Relaxed structures: amorphous Hf74Mg19Al7 oxide

A learned potential made each cell by melting and quenching, and DFT then relaxed it at 0 K.

A cell of the glass, with its volume free (Al2Hf27Mg7O64), relaxed in r2SCAN+rVV10:
100
Lattice="10.5225 0 0 0 10.5225 0 0 0 10.5225" pbc="T T T"
O 8.639 8.17 0.065
Hf 1.246 8.909 0.125
O 5.132 6.391 0.239
Hf 4.103 10.173 0.342
O 8.658 2.627 0.456
O 0.468 7.044 0.629
Hf 6.754 1.653 0.68
O 5.711 8.768 0.721
Mg 1.208 2.163 0.947
O 7.955 10.441 1.067
Hf 5.319 4.629 1.224
O 0.471 3.965 1.375
O 2.703 0.97 1.498
O 2.687 8.849 1.757
O 5.433 0.525 1.941
O 0.078 9.331 1.856
Hf 1.056 5.69 2.024
O 3.03 5.717 2.046
Mg 4.223 7.404 2.012
Mg 9.428 7.597 2.05
O 7.186 4.445 2.224
Hf 9.112 3.545 2.31
Hf 9.384 0.319 2.518
O 4.482 3.243 2.501
Hf 6.617 9.292 2.521
O 0.036 1.905 2.64
O 7.767 1.927 2.708
O 7.544 7.509 2.704
O 9.47 5.575 2.776
O 5.183 5.824 3.042
Hf 3.876 1.366 3.066
O 5.006 8.727 3.352
O 0.499 7.283 3.488
Hf 1.609 9.012 3.546
Hf 3.484 4.56 3.795
Hf 7.099 5.774 3.77
O 8.037 10.093 3.806
O 1.477 4.867 3.937
O 0.022 10.245 4.202
O 2.584 0.214 4.264
Mg 0.976 1.612 4.384
Mg 6.703 2.217 4.418
O 9.147 3.695 4.424
O 2.812 2.648 4.456
O 5.059 1.246 4.721
Hf 10.305 5.618 4.841
O 2.882 7.941 4.775
O 6.293 4.123 4.967
Mg 4.84 8.451 5.213
O 8.429 6.19 5.349
O 6.057 6.834 5.535
O 3.758 5.309 5.607
Hf 9.031 10.383 5.697
O 10.327 1.523 5.967
Al 2.701 6.68 5.979
Hf 3.444 1.216 6.062
O 7.64 1.453 6.07
O 9.511 8.486 6.057
O 7.027 9.429 6.132
O 0.976 6.707 6.236
Hf 8.947 3.016 6.368
O 10.517 4.379 6.496
O 4.4 9.847 6.527
Hf 5.737 5.07 6.663
Hf 7.665 7.595 6.747
O 1.976 10.482 6.985
O 2.301 2.504 7.338
Al 0.023 7.753 7.292
O 3.56 7.221 7.425
O 4.835 1.718 7.513
O 7.472 4.042 7.497
Hf 6.116 0.075 7.59
O 9.497 10.403 7.802
O 4.442 4.451 8.044
O 9.168 6.974 8.026
O 6.277 6.575 8.092
Hf 3.106 9.114 8.067
Hf 0.717 0.928 8.283
O 9.745 2.542 8.266
Hf 0.829 4.005 8.298
O 7.261 8.919 8.536
O 0.968 8.503 8.559
O 1.867 5.56 8.824
Hf 3.745 2.741 9.031
O 4.84 9.731 8.96
Hf 3.678 6.047 9.245
O 7.2 0.931 9.277
Hf 8.175 3.89 9.437
O 9.981 4.719 9.505
O 1.639 2.5 9.594
Hf 8.631 10.015 9.623
O 2.435 10.406 9.6
Mg 9.606 6.541 9.843
Hf 6.766 7.402 9.934
O 3.117 7.979 9.946
O 0.007 0.135 10.155
O 4.747 1.488 10.277
O 7.783 5.714 10.259
O 6.322 3.48 10.383
O 3.727 4.243 10.415

A cell of the glass, with its volume free (Al2Hf27Mg7O64), relaxed in r2SCAN+rVV10:
100
Lattice="10.6486 0 0 0 10.6486 0 0 0 10.6486" pbc="T T T"
Hf 3.02 6.61 0.05
O 9.848 7.431 0.027
Mg 0.395 9.162 0.008
Mg 10.09 4.979 0.122
O 9.542 10.519 0.213
O 7.671 5.133 0.326
O 3.823 4.769 0.38
Hf 7.653 10.017 0.423
O 9.574 3.099 0.681
O 6.142 3.231 0.887
O 4.468 7.676 1.14
O 7.533 7.797 1.085
Hf 4.391 9.738 1.298
O 4.205 1.164 1.442
O 0.834 0.834 1.625
Hf 7.961 3.727 1.831
O 6.238 9.997 1.909
O 2.122 6.423 1.963
O 0.463 8.808 1.972
Al 5.468 2.204 2.134
O 9.62 5.513 2.134
Hf 9.442 7.626 2.067
Hf 2.436 1.946 2.231
Mg 3.416 4.729 2.314
O 1.769 3.721 2.391
Hf 6.072 6.927 2.45
O 2.918 9.62 2.589
O 8.756 9.584 2.658
O 7.098 2.046 2.779
O 6.874 5.073 3.009
Mg 0.743 5.174 3.022
O 4.306 3.132 3.052
O 4.569 5.899 3.239
Hf 1.997 8.006 3.249
Hf 10.546 10.595 3.182
O 7.962 7.268 3.55
O 8.841 3.569 3.702
O 1.489 1.306 3.942
O 0.072 7.041 3.895
O 5.583 8.24 3.876
Hf 7.342 9.306 4.216
Hf 8.858 5.516 4.295
O 9.343 0.849 4.423
O 0.9 9.424 4.508
Hf 5.305 4.678 4.711
Hf 7.897 2.151 4.772
O 0.36 4.427 4.786
O 6.678 0.414 4.856
O 2.849 7.494 5.009
O 4.045 9.982 5.222
O 5.9 2.81 5.309
O 3.233 4.544 5.257
Hf 2.229 0.153 5.54
O 3.309 1.916 5.478
O 7.253 5.095 5.513
Al 4.605 8.239 5.538
O 8.876 8.875 5.512
Hf 1.651 3.202 5.612
Hf 0.059 7.911 5.936
Hf 5.049 1.038 5.975
O 9.471 6.208 6.117
O 4.946 6.29 6.067
O 6.262 8.794 6.227
O 0.854 1.434 6.529
O 8.49 2.951 6.633
Hf 2.926 6.003 6.665
O 1.356 9.518 6.923
O 1.183 6.791 7.152
Hf 8.309 4.959 7.278
O 1.91 4.043 7.434
O 3.859 8.124 7.393
Hf 7.891 8.846 7.368
O 8.483 0.152 7.465
O 3.543 0.423 7.544
O 6.066 1.202 7.645
Hf 10.505 0.169 7.725
O 7.382 6.804 7.829
O 9.908 8.536 7.872
Mg 5.366 6.918 7.955
Hf 7.773 1.897 8.369
Hf 2.815 9.476 8.477
O 7.07 3.866 8.596
O 3.588 5.755 8.637
O 9.833 1.844 8.78
O 9.384 5.556 8.946
Mg 0.319 6.845 8.915
Mg 4.831 1.085 9.167
O 4.418 3.025 9.172
Hf 2.603 3.9 9.321
O 7.438 8.895 9.4
O 1.044 10.587 9.355
O 5.808 6.416 9.813
O 1.908 8.074 9.818
Hf 7.869 6.835 9.888
Hf 5.702 4.4 10.026
O 4.126 10.016 9.976
O 6.997 0.979 10.088
O 1.327 5.395 10.109
O 1.862 2.479 10.544
Hf 0.038 1.613 10.577

A cell of the glass, with its volume free (Al4Hf26Mg6O64), relaxed in r2SCAN+rVV10:
100
Lattice="10.5798 0 0 0 10.5798 0 0 0 10.5798" pbc="T T T"
O 5.147 5.543 0.001
Hf 4.167 10.457 0.073
Hf 3.575 7.214 0.238
O 2.726 9.035 0.389
Hf 2.56 2.68 0.622
O 10.285 9.53 0.606
O 7.408 4.865 0.812
O 2.13 6.058 0.982
Hf 9.207 3.655 1.148
O 8.31 7.915 1.311
O 9.893 1.668 1.426
O 0.983 3.695 1.52
Hf 5.55 3.946 1.471
Mg 1.431 10.028 1.505
Mg 6.234 8.524 1.6
O 2.768 0.907 1.727
O 5.425 10.404 1.683
O 9.773 5.544 1.759
O 4.585 7.43 1.904
O 3.63 3.459 2.202
O 6.668 2.604 2.41
Mg 7.901 6.238 2.353
Hf 1.039 5.47 2.595
Hf 9.513 8.86 2.713
O 8.177 10.512 2.768
O 0.569 7.555 3.096
O 0.255 10.274 3.061
O 9.036 3.276 3.24
O 5.781 4.967 3.189
Hf 6.299 0.674 3.301
O 6.595 7.64 3.357
Hf 9.581 1.339 3.544
Hf 3.012 1.948 3.492
O 2.743 6.066 3.712
Hf 4.692 6.651 3.746
O 0.935 1.961 3.99
O 4.902 1.902 4.215
Hf 7.249 3.773 4.248
O 8.185 5.581 4.188
O 2.952 0.277 4.611
O 8.87 8.495 4.564
O 0.495 5.218 4.659
O 5.89 9.865 4.7
O 7.605 1.657 4.752
Hf 1.73 7.56 4.822
O 3.61 8.28 4.834
O 2.84 3.217 5.049
Hf 6.872 8.134 5.35
O 5.57 6.592 5.534
O 9.782 0.51 5.579
Hf 1.242 0.878 5.663
O 5.864 3.854 5.769
Hf 9.343 5.809 5.817
O 1.126 9.41 5.757
Hf 4.436 2.524 6.249
Hf 1.634 4.398 6.185
Hf 4.038 9.89 6.153
Al 7.312 0.849 6.331
O 8.28 4.093 6.279
O 0.181 7.31 6.259
Hf 9.675 9.126 6.378
O 2.414 6.352 6.456
O 5.516 0.835 6.628
O 8.237 7.255 6.664
O 0.72 2.602 6.843
O 7.733 9.776 6.827
O 2.91 1.021 6.977
Mg 4.351 6.893 7.129
O 5.492 8.587 7.067
O 3.329 3.951 7.282
Al 6.681 4.346 7.284
O 10.544 4.924 7.34
O 2.991 8.793 7.613
O 7.872 1.831 7.702
Hf 1.461 7.573 7.96
Hf 9.476 3.279 8.1
O 5.648 5.623 8.102
O 5.562 3.058 8.174
O 10.392 8.933 8.281
Mg 1.781 1.892 8.423
O 7.774 4.463 8.697
Hf 6.547 9.057 8.716
O 3.105 6.381 8.948
O 10.436 1.539 8.984
Al 6.628 1.874 9.02
Hf 4.131 4.425 9.048
O 5.73 0.353 9.313
O 7.523 7.293 9.426
O 2.19 3.749 9.535
O 0.356 6.881 9.579
O 8.203 9.788 9.609
Al 6.857 5.653 9.687
O 2.754 1.093 9.866
O 9.984 3.977 9.913
Hf 9.387 8.087 10.004
O 5.17 8.595 10.145
Mg 0.939 5.146 10.184
O 7.828 2.102 10.335
Hf 9.335 0.717 10.353
O 4.562 2.97 10.52

A cell of the glass, with its volume free (Al2Hf27Mg7O64), relaxed in r2SCAN+rVV10:
100
Lattice="10.6516 0 0 0 10.6516 0 0 0 10.6516" pbc="T T T"
Hf 8.639 6.883 0.011
O 1.483 8.403 0.026
Hf 10.578 9.845 0.33
O 9.086 0.674 0.63
O 1.81 5.266 0.604
O 4.695 4.28 0.736
O 4.789 9.117 0.654
O 2.869 0.196 0.801
Hf 0.002 4.245 0.783
Mg 4.935 0.514 0.876
O 1.473 2.422 1.015
Hf 5.683 6.087 1.071
O 6.518 2.47 1.253
O 9.245 5.56 1.431
O 3.757 6.798 1.36
O 9.368 8.566 1.365
Hf 2.951 8.834 1.432
O 7.164 7.24 1.773
O 6.495 10.561 2.022
Hf 8.065 1.505 2.217
O 9.513 2.948 2.232
O 0.869 10.174 2.165
Hf 1.996 1.264 2.504
Hf 2.342 5.744 2.533
O 6.428 4.978 2.644
Hf 7.677 9.01 2.634
O 4.072 1.525 2.696
O 0.739 4.628 2.723
Hf 5.322 3.313 2.786
O 1.748 7.684 2.793
Mg 8.163 5.915 3.077
Mg 10.591 8.591 3.079
O 3.588 4.356 3.24
O 3.563 9.557 3.307
O 8.806 10.628 3.39
O 8.897 7.807 3.745
O 6.505 1.79 3.769
Hf 5.213 0.154 3.902
O 1.231 2.227 4.135
Hf 10.289 3.554 4.062
O 4.36 6.917 4.222
O 6.343 9.107 4.266
O 9.542 5.337 4.49
Hf 2.595 8.177 4.711
O 8.627 2.724 4.787
O 5.419 3.677 4.88
O 2.12 6.097 5.001
O 0.443 8.264 5.019
Mg 8.892 0.8 5.168
Hf 3.937 5.023 5.187
O 7.416 6.604 5.506
O 2.049 10.074 5.504
Hf 9.359 7.015 5.563
Hf 5.724 7.624 5.585
O 4.657 0.548 5.721
Hf 6.917 2.88 5.936
O 10.522 0.923 6.165
Mg 1.337 2.275 6.302
O 3.925 8.457 6.266
O 7.464 1 6.365
O 2.849 3.822 6.353
O 9.024 8.855 6.549
Hf 0.256 9.722 6.479
O 5.123 5.84 6.577
O 0.071 3.828 6.731
Mg 1.496 5.258 6.732
Hf 3.41 10.316 6.992
O 10.57 6.405 7.23
O 7.692 4.271 7.339
O 6.267 7.918 7.618
O 2.534 1.379 7.704
O 5.831 2.302 7.682
Mg 3.925 2.917 7.741
O 1.402 8.975 7.871
Al 7.112 1.037 8.09
Hf 9.545 4.684 8.14
Hf 6.367 5.874 8.209
O 2.331 6.123 8.437
Hf 8.076 8.949 8.368
O 8.846 0.177 8.499
O 8.314 6.534 8.47
O 6.381 10.205 8.618
O 4.943 4.372 8.746
O 3.677 9.866 8.918
Hf 0.886 7.389 8.96
O 2.558 3.413 9.311
O 7.663 2.116 9.434
Hf 5.214 8.739 9.408
O 9.778 8.455 9.519
O 0.483 0.7 9.71
Al 9.383 1.489 9.66
O 9.95 3.245 9.662
O 4.91 6.694 9.658
O 10.338 5.783 9.825
Hf 2.399 1.486 9.859
Hf 3.331 5.141 9.886
Hf 6.002 3.112 9.984
O 4.533 1.757 10.056
O 7.187 8.247 10.097
O 7.011 5.274 10.288

A cell of the glass, with its volume free (Al2Hf26Mg7O62), relaxed in r2SCAN+rVV10:
97
Lattice="10.5044 0 0 0 10.5044 0 0 0 10.5044" pbc="T T T"
O 3.364 0.635 0.158
Hf 4.213 2.577 0.183
O 10.422 4.885 0.248
O 10.373 7.784 0.163
O 7.014 10.042 0.446
O 8.602 2.397 0.481
O 0.908 2.254 0.653
Hf 5.884 8.333 0.827
Hf 6.879 1.496 0.931
O 2.992 4.117 0.934
Hf 8.782 9.01 0.969
O 5.407 6.296 1.133
O 9.972 0.108 1.176
O 2.555 6.579 1.17
O 8.184 5.43 1.33
O 6.099 3.483 1.497
Mg 9.447 3.836 1.741
O 4.953 1.488 1.844
Al 6.532 5.133 1.794
Hf 1.155 7.874 1.766
O 1.897 9.665 1.952
Mg 3.692 0.037 2.124
Hf 0.871 1.076 2.403
O 7.36 8.266 2.433
O 4.983 9.09 2.416
O 9.867 8.309 2.689
O 7.337 0.619 2.837
Hf 2.836 5.317 2.824
O 9.909 2.357 2.985
Mg 8.533 6.762 3.108
O 2.602 1.383 3.43
Mg 5.414 2.645 3.385
O 1.161 6.604 3.359
O 6.726 5.582 3.516
O 9.381 4.9 3.58
O 4.221 4.095 3.882
O 3.775 6.645 3.874
Hf 6.433 9.48 3.897
O 0.011 0.167 4.021
O 1.658 4.203 4.038
Hf 8.754 1.246 4.191
O 7.201 2.756 4.278
Mg 3.732 8.381 4.618
O 4.588 10.268 4.568
Hf 7.851 4.493 4.794
Mg 5.312 6.061 4.879
Hf 10.487 8.77 4.856
O 2.002 9.328 4.88
Hf 0.348 5.51 5.01
O 9.255 7.041 5.006
O 8.32 9.81 4.963
O 5.938 8.02 5.154
Hf 2.885 0.565 5.259
Hf 3.032 3.664 5.544
O 4.386 2.146 5.911
O 1.044 7.213 6.049
O 8.937 1.703 6.164
O 1.761 2.083 6.205
O 9.334 4.531 6.248
O 6.839 5.644 6.215
O 1.641 4.83 6.486
O 3.832 7.885 6.542
O 6.427 0.065 6.588
O 4.199 5.057 6.606
Mg 8.492 6.684 6.806
O 10.21 9.45 6.779
Hf 8.376 10.295 7.145
Hf 2.542 6.524 7.218
Hf 5.686 8.396 7.237
O 6.615 3.001 7.329
O 7.676 8.369 7.427
O 3.253 0.479 7.499
Hf 5.297 1.311 7.59
Hf 8.723 3.106 7.66
Al 1.809 1.649 7.942
Hf 5.877 4.842 7.912
O 9.814 6.78 8.277
O 5.287 6.763 8.53
O 8.405 1.331 8.56
O 0.181 2.782 8.589
O 2.088 8.142 8.616
Hf 0.145 8.548 8.561
O 5.124 9.821 8.554
O 7.909 4.842 8.713
O 1.145 0.242 8.923
O 2.847 2.673 8.998
O 2.366 5.531 9.048
Hf 3.213 9.788 9.256
O 9.247 9.736 9.364
O 5.738 1.775 9.64
O 4.895 4.378 9.595
Hf 9.968 1.173 9.947
Hf 1.449 3.905 9.974
Hf 8.932 6.056 10.006
Hf 3.941 6.148 10.201
O 7.679 7.585 10.407
O 4.1 8.256 10.371

A cell of the glass, with its volume free (Al2Hf27Mg7O64), relaxed in r2SCAN+rVV10:
100
Lattice="10.6007 0 0 0 10.6007 0 0 0 10.6007" pbc="T T T"
O 7.488 10.104 0.022
O 2.114 7.491 0.138
O 5.093 0.653 0.18
O 5.311 3.397 0.236
Hf 1.041 1.46 0.37
Hf 9.964 7.239 0.432
O 2.916 2.341 0.534
O 2.397 10.239 0.617
Hf 6.732 4.893 0.708
Hf 6.799 8.336 0.759
Hf 6.912 1.366 0.877
Hf 9.818 4.077 0.928
Mg 9.343 10.126 0.92
O 3.092 5.219 1.058
O 0.535 5.605 1.086
O 8.61 5.689 1.427
O 7.871 3.163 1.473
Mg 4.232 10.256 1.599
Hf 3.866 3.641 1.803
O 6.285 6.669 1.834
O 0.347 0.203 1.89
O 0.168 2.675 1.896
O 8.258 0.541 2.199
Hf 2.151 6.741 2.151
O 0.65 8.225 2.154
O 8.713 8.204 2.19
Al 1.805 9.792 2.394
O 5.659 4.318 2.503
O 3.271 8.542 2.468
O 5.89 9.333 2.547
O 5.983 1.52 2.754
O 3.035 0.559 2.904
Mg 9.863 1.371 3.129
Hf 7.86 6.436 3.246
O 2.819 3.434 3.534
Hf 6.989 3.189 3.618
O 3.551 6.237 3.599
O 0.972 5.985 3.653
Hf 4.789 7.902 3.762
Hf 7.085 0.024 3.911
O 8.281 4.647 3.861
Hf 10.191 8.533 3.945
O 1.309 9.687 4.21
Hf 2.362 1.61 4.406
O 6.247 6.618 4.497
O 9.032 10.075 4.484
O 8.133 1.812 4.56
O 0.469 1.711 4.658
Hf 2.226 5.017 4.78
O 8.738 7.37 4.804
O 6.309 9.019 5.136
O 5.887 3.442 5.28
O 3.739 8.641 5.33
O 5.858 0.8 5.495
O 0.547 7.748 5.618
Mg 5.606 5.269 5.653
Mg 9.492 1.099 5.848
O 2.401 3.091 6.025
O 3.788 5.453 6.004
O 2.898 0.471 6.143
Hf 1.843 9.157 6.159
Hf 7.487 7.712 6.417
Hf 4.88 9.931 6.506
O 1.291 5.341 6.747
O 0.36 10.569 6.703
Hf 6.273 2.309 6.889
O 6.186 6.291 7.222
Hf 1.479 1.69 7.321
O 10.275 2.425 7.324
O 8.624 6.077 7.303
Hf 10.506 6.732 7.369
O 8.994 8.565 7.428
O 7.675 3.604 7.469
Hf 3.113 4.427 7.545
O 8.314 0.7 7.621
O 6.17 8.85 7.731
O 4.934 3.456 7.896
O 5.124 0.821 7.982
O 0.96 8.497 7.98
O 3.503 8.861 7.99
Al 7.45 5.202 8.338
Hf 9.95 10.031 8.411
O 2.607 2.749 8.652
Hf 4.933 7.237 8.676
Hf 8.935 2.548 8.838
O 3.352 5.942 8.815
Mg 6.757 10.539 8.848
O 1.367 0.434 9.004
O 0.08 6.31 9.297
O 6.99 1.92 9.472
Hf 4.43 2.129 9.563
O 6.167 5.768 9.581
Hf 2.123 9.058 9.616
O 8.319 4.37 9.806
O 9.639 0.913 10.008
O 0.092 3.174 9.956
Mg 1.834 5.666 10.109
O 8.162 7.517 10.206
O 10.476 9.052 10.199
O 5.098 8.291 10.32
